Relaxed surfaces of VAsO5 (Pnma)

Miller indices refer to the conventional cell with roughly a = 7.7 Å, b = 6.4 Å, c = 7.5 Å. A slab's termination, or an adsorbate's site, needn't be the most stable one. Unless it was free, the lattice is the bulk crystal's, which may come from another functional.

A (001) slab (8 As, 40 O and 8 V atoms), relaxed in r2SCAN+rVV10:
56
Lattice="6.3379 0 0 0 7.7153 0 0 0 29.1488" pbc="T T F"
O 0.153 0.829 7.349
O 3.016 0.829 7.349
V 4.753 1.221 7.975
O 4.753 2.775 7.957
As 1.584 0.854 8.274
O 4.753 6.322 8.445
O 1.584 2.281 9.18
O 1.584 7.174 9.187
O 4.753 0.913 9.697
As 4.753 6.84 9.988
O 1.584 4.82 10.405
O 3.406 2.996 10.887
O 6.101 2.996 10.887
V 1.584 6.32 10.889
V 1.584 2.548 11.042
O 3.431 6.656 11.016
O 6.076 6.656 11.016
O 1.584 1.039 11.501
As 4.753 2.904 11.879
O 1.584 6.116 12.726
O 4.753 1.471 12.775
O 1.584 3.294 12.799
O 4.753 4.299 12.822
As 1.584 4.72 13.693
O 4.753 6.604 14.039
O 0.255 0.869 14.44
O 2.914 0.869 14.44
V 4.753 5.103 14.521
V 4.753 1.245 14.627
O 0.255 4.726 14.708
O 2.914 4.726 14.708
O 4.753 2.746 15.11
As 1.584 0.863 15.456
O 4.753 0.441 16.326
O 1.584 7.152 16.349
O 1.584 2.258 16.423
O 4.753 5.328 16.374
As 4.753 6.761 17.27
O 1.584 4.897 17.647
O 3.431 2.798 18.133
O 6.076 2.798 18.133
V 1.584 6.405 18.107
V 1.584 2.462 18.26
O 3.406 6.854 18.262
O 6.101 6.854 18.262
O 1.584 0.962 18.744
As 4.753 2.982 19.161
O 4.753 4.771 19.452
O 1.584 3.317 19.962
O 1.584 6.139 19.969
O 4.753 2.464 20.703
As 1.584 4.712 20.874
V 4.753 5.079 21.174
O 4.753 6.633 21.192
O 0.153 4.686 21.8
O 3.016 4.686 21.8

A (100) slab (8 As, 40 O and 8 V atoms), relaxed in r2SCAN+rVV10:
56
Lattice="6.3379 0 0 0 7.161 0 0 0 29.1715" pbc="T T F"
O 1.584 0.417 6.554
O 4.753 3.692 7.492
As 1.584 6.507 7.746
O 0.232 5.421 7.823
O 2.937 5.421 7.823
V 4.753 5.15 8.056
O 4.753 0.07 8.322
O 1.584 0.055 9.367
As 4.753 1.023 9.653
O 3.397 2.014 9.766
O 6.11 2.014 9.766
O 4.753 4.917 9.905
V 1.584 1.667 10.179
O 1.584 3.595 10.351
O 4.753 0.067 11.125
V 4.753 5.473 11.462
O 1.584 1.247 11.702
As 1.584 4.523 11.738
O 0.254 5.56 11.771
O 2.915 5.56 11.771
O 4.753 3.697 12.2
O 1.584 3.652 13.187
O 3.422 1.739 13.581
O 6.085 1.739 13.581
As 4.753 2.751 13.586
O 4.753 5.962 13.689
V 1.584 1.925 13.957
O 1.584 0.09 14.162
O 4.753 3.67 15.009
V 4.753 5.506 15.215
O 1.584 2.382 15.482
O 0.253 5.32 15.591
O 2.916 5.32 15.591
As 1.584 6.331 15.585
O 4.753 0.071 15.985
O 1.584 0.117 16.971
As 4.753 0.942 17.433
O 3.423 1.979 17.401
O 6.084 1.979 17.401
O 4.753 4.827 17.469
V 1.584 1.892 17.71
O 1.584 3.647 18.046
O 4.753 0.014 18.82
V 4.753 5.247 18.992
O 1.584 1.336 19.267
O 0.228 5.594 19.406
O 2.941 5.594 19.406
As 1.584 4.604 19.518
O 4.753 3.636 19.805
O 1.584 3.65 20.85
V 1.584 1.57 21.116
O 3.401 1.841 21.348
O 6.106 1.841 21.348
As 4.753 2.926 21.426
O 1.584 0.111 21.68
O 4.753 3.998 22.617

A (001) slab (12 As, 60 O and 12 V atoms), relaxed in r2SCAN+rVV10 with the first 38 atoms held:
84
Lattice="6.3379 0 0 0 7.7153 0 0 0 36.3097" pbc="T T F"
As 1.584 4.771 13.7
O 4.753 6.64 14.04
O 0.25 0.889 14.441
O 2.919 0.889 14.441
V 4.753 5.141 14.525
V 4.753 1.283 14.624
O 0.25 4.747 14.708
O 2.919 4.747 14.708
O 4.753 2.783 15.109
As 1.584 0.913 15.449
O 4.753 0.493 16.354
O 1.584 2.338 16.366
O 4.753 5.377 16.364
O 1.584 7.223 16.375
As 4.753 6.802 17.28
O 1.584 4.933 17.62
O 3.419 2.969 18.021
O 6.088 2.969 18.021
V 1.584 6.432 18.105
V 1.584 2.575 18.204
O 3.419 6.826 18.288
O 6.088 6.826 18.288
O 1.584 1.075 18.689
As 4.753 2.945 19.03
O 4.753 1.519 19.946
O 1.584 3.365 19.934
O 1.584 6.196 19.944
O 4.753 4.35 19.956
As 1.584 4.771 20.861
O 4.753 6.64 21.201
O 0.25 0.889 21.602
O 2.919 0.889 21.602
V 4.753 5.141 21.686
V 4.753 1.283 21.785
O 0.25 4.747 21.869
O 2.919 4.747 21.869
O 4.753 2.783 22.27
As 1.584 0.913 22.61
O 0.152 0.872 7.355
O 3.017 0.872 7.355
V 4.753 1.273 7.977
O 4.753 2.826 7.968
As 1.584 0.899 8.282
O 4.753 6.325 8.469
O 1.584 2.328 9.184
O 1.584 7.221 9.197
O 4.753 0.946 9.693
As 4.753 6.875 9.999
O 1.584 4.873 10.42
O 3.407 3.034 10.883
O 6.1 3.034 10.883
V 1.584 6.373 10.903
V 1.584 2.594 11.047
O 3.43 6.709 11.03
O 6.077 6.709 11.03
O 1.584 1.086 11.509
As 4.753 2.947 11.876
O 1.584 6.172 12.744
O 4.753 1.515 12.777
O 1.584 3.347 12.795
O 4.753 4.34 12.819
O 4.753 0.482 23.491
O 4.753 5.373 23.533
O 1.584 7.205 23.515
O 1.584 2.314 23.566
As 4.753 6.805 24.434
O 1.584 4.944 24.801
O 3.43 2.851 25.279
O 6.077 2.851 25.279
V 1.584 6.451 25.262
V 1.584 2.515 25.407
O 3.407 6.891 25.427
O 6.1 6.891 25.427
O 1.584 1.015 25.889
As 4.753 3.017 26.311
O 4.753 4.804 26.617
O 1.584 3.364 27.113
O 1.584 6.185 27.126
O 4.753 2.468 27.84
As 1.584 4.757 28.028
V 4.753 5.131 28.333
O 4.753 6.684 28.342
O 0.152 4.73 28.955
O 3.017 4.73 28.955
